Relaxed structures from a DFT study of B on N's site in BN (F-43m)

They can include metastable forms, forms that only their symmetry keeps from distorting, and reference structures, such as a clean host or a free molecule. Many lattices were held, and may come from another functional. Learned potentials proposed many of the starting structures, and made any amorphous part.

A supercell with the defect (109 B and 107 N atoms, charge -2), relaxed in r2SCAN:
216
Lattice="0 10.8294 0 -10.8294 0 0 0 0 10.8294" pbc="T T T"
B -3.607 0.003 0.01
B -5.416 1.8 0.001
B -1.803 1.807 0.002
B -7.218 3.614 0.001
B -0.002 3.608 0.001
B -9.027 5.412 0.009
B -5.414 5.428 0
B -10.825 7.221 0.001
B -3.623 7.219 0
B -9.011 9.025 0
B -1.809 9.023 0.001
B -7.22 10.816 0
N -9.939 0.914 0.902
N -6.317 0.903 0.903
N -2.696 0.914 0.903
N -8.124 2.707 0.903
N -4.511 2.707 0.903
N -0.903 2.707 0.903
N -9.939 4.5 0.903
N -6.317 4.512 0.902
N -2.696 4.5 0.902
N -8.156 6.283 0.903
N -4.478 6.283 0.902
N -0.902 6.316 0.903
N -9.928 8.122 0.903
B -6.318 8.122 0.903
N -2.707 8.122 0.903
N -0.903 9.929 0.903
N -8.156 9.961 0.902
N -4.479 9.961 0.903
B -9.028 0.003 1.795
B -1.804 0.001 1.806
B -7.218 1.8 1.804
B -3.609 1.805 1.806
B -0.002 1.807 1.803
B -9.025 3.61 1.806
B -5.416 3.615 1.804
B -1.803 3.608 1.803
B -7.22 5.429 1.805
B -3.606 5.412 1.795
B 0 5.414 1.806
B -9.011 7.22 1.805
B -5.406 7.212 1.812
B -1.809 7.221 1.804
B -10.825 9.023 1.804
B -7.227 9.033 1.812
B -3.623 9.025 1.805
B -5.414 10.816 1.805
N -8.125 0.909 2.711
N -4.507 0.91 2.713
N -0.902 0.905 2.71
N -9.93 2.707 2.71
N -6.317 2.707 2.709
N -2.705 2.708 2.71
N -8.127 4.505 2.713
N -4.509 4.506 2.71
N -0.903 4.509 2.71
N -9.935 6.312 2.713
N -6.317 6.283 2.741
N -2.701 6.314 2.711
N -8.156 8.122 2.741
N -4.478 8.122 2.741
N -0.902 8.122 2.709
N -9.933 9.93 2.71
N -2.7 9.932 2.713
N -6.317 9.961 2.741
B -7.21 0.003 3.613
B -3.61 0 3.61
B -9.023 1.804 3.608
B -5.413 1.805 3.611
B -1.805 1.805 3.61
B -7.221 3.61 3.611
B -3.611 3.611 3.608
B 0 3.61 3.61
B -9.024 5.415 3.61
B -5.424 5.412 3.613
B -1.806 5.416 3.608
B -7.22 7.22 3.596
B -3.606 7.229 3.613
B 0 7.218 3.611
B -9.027 9.015 3.613
B -5.414 9.025 3.596
B -1.804 9.026 3.611
B -10.828 10.828 3.608
N -9.928 0.903 4.513
N -6.317 0.914 4.524
N -2.705 0.905 4.515
N -8.125 2.707 4.515
N -4.51 2.708 4.515
N -0.903 2.707 4.514
N -9.93 4.509 4.515
N -6.318 4.5 4.524
N -2.706 4.511 4.513
N -8.127 6.312 4.52
N -4.509 6.314 4.519
N -0.903 6.315 4.515
N -9.939 8.122 4.524
N -6.317 8.122 4.513
N -2.696 8.122 4.524
N -8.125 9.93 4.519
N -4.507 9.932 4.52
N -0.902 9.929 4.515
B -5.413 0.001 5.415
B -1.805 0 5.415
B -7.218 1.807 5.416
B -3.61 1.805 5.415
B 0.001 1.804 5.414
B -9.024 3.61 5.415
B -5.416 3.608 5.416
B -1.805 3.61 5.414
B -7.221 5.414 5.415
B -3.611 5.416 5.413
B 0 5.415 5.415
B -9.025 7.218 5.415
B -5.416 7.221 5.41
B -1.803 7.221 5.416
B -7.218 9.023 5.41
B -3.609 9.026 5.415
B -0.002 9.023 5.416
B -9.023 10.828 5.413
N -8.125 0.905 6.316
N -4.51 0.905 6.318
N -0.903 0.904 6.317
N -9.929 2.707 6.317
N -6.317 2.707 6.317
N -2.706 2.707 6.317
N -8.125 4.509 6.318
N -4.51 4.509 6.316
N -0.903 4.511 6.317
N -9.93 6.315 6.318
N -6.317 6.316 6.317
N -2.705 6.315 6.316
N -8.124 8.122 6.317
N -4.511 8.122 6.317
N -0.903 8.122 6.317
N -9.93 9.929 6.316
N -6.317 9.928 6.317
N -2.705 9.929 6.318
B -7.221 0.001 7.219
B 0 0 7.22
B -9.024 1.805 7.22
B -5.416 1.807 7.218
B -1.805 1.804 7.22
B -7.218 3.608 7.218
B -3.61 3.61 7.22
B 0.001 3.61 7.22
B -9.023 5.416 7.221
B -5.413 5.414 7.219
B -1.805 5.415 7.22
B -7.218 7.221 7.224
B -3.609 7.218 7.219
B -0.002 7.221 7.218
B -9.025 9.026 7.219
B -5.416 9.023 7.224
B -1.803 9.023 7.218
B -3.611 10.828 7.221
N -9.93 0.905 8.119
N -6.318 0.914 8.111
N -2.707 0.903 8.121
N -8.125 2.708 8.119
N -4.51 2.706 8.119
N -0.903 2.707 8.121
N -9.928 4.511 8.121
N -6.317 4.5 8.11
N -2.705 4.509 8.119
N -8.125 6.314 8.116
N -4.507 6.312 8.114
N -0.902 6.315 8.119
N -9.939 8.122 8.11
N -6.317 8.122 8.122
N -2.696 8.122 8.111
N -8.127 9.932 8.114
N -4.509 9.93 8.116
N -0.903 9.929 8.119
B -9.024 0 9.024
B -5.424 0.003 9.022
B -7.221 1.805 9.024
B -3.611 1.803 9.026
B 0 1.805 9.024
B -9.023 3.611 9.026
B -5.413 3.609 9.024
B -1.805 3.61 9.024
B -10.828 5.416 9.026
B -7.21 5.412 9.021
B -3.61 5.415 9.024
B -9.028 7.229 9.021
B -5.414 7.219 9.038
B -1.804 7.218 9.024
B -7.22 9.025 9.038
B -3.607 9.015 9.022
B 0 9.026 9.024
B -1.806 10.828 9.026
N -8.127 0.91 9.922
N -4.509 0.909 9.924
N -0.903 0.905 9.925
N -9.93 2.708 9.925
N -6.317 2.707 9.926
N -2.705 2.706 9.925
N -8.125 4.506 9.924
N -4.507 4.504 9.922
N -0.902 4.509 9.925
N -9.933 6.314 9.924
N -6.317 6.283 9.893
N -2.7 6.312 9.922
N -8.156 8.122 9.893
N -4.479 8.121 9.894
N -0.903 8.122 9.926
N -9.935 9.932 9.922
N -2.701 9.93 9.924
N -6.318 9.961 9.894
B 0 0.001 10.828
B -9.025 1.805 10.828
B -3.609 3.609 10.828
B -1.804 5.414 10.828
B -7.227 7.212 10.821
B -5.407 9.032 10.822

The perfect crystal (BN), relaxed in r2SCAN with the lattice held:
{"group": "F-43m", "cell": {"a": 3.61}, "sites": [["B", "4b", 0, 0, 0.5], ["N", "4d", 0.25, 0.25, 0.75]]}
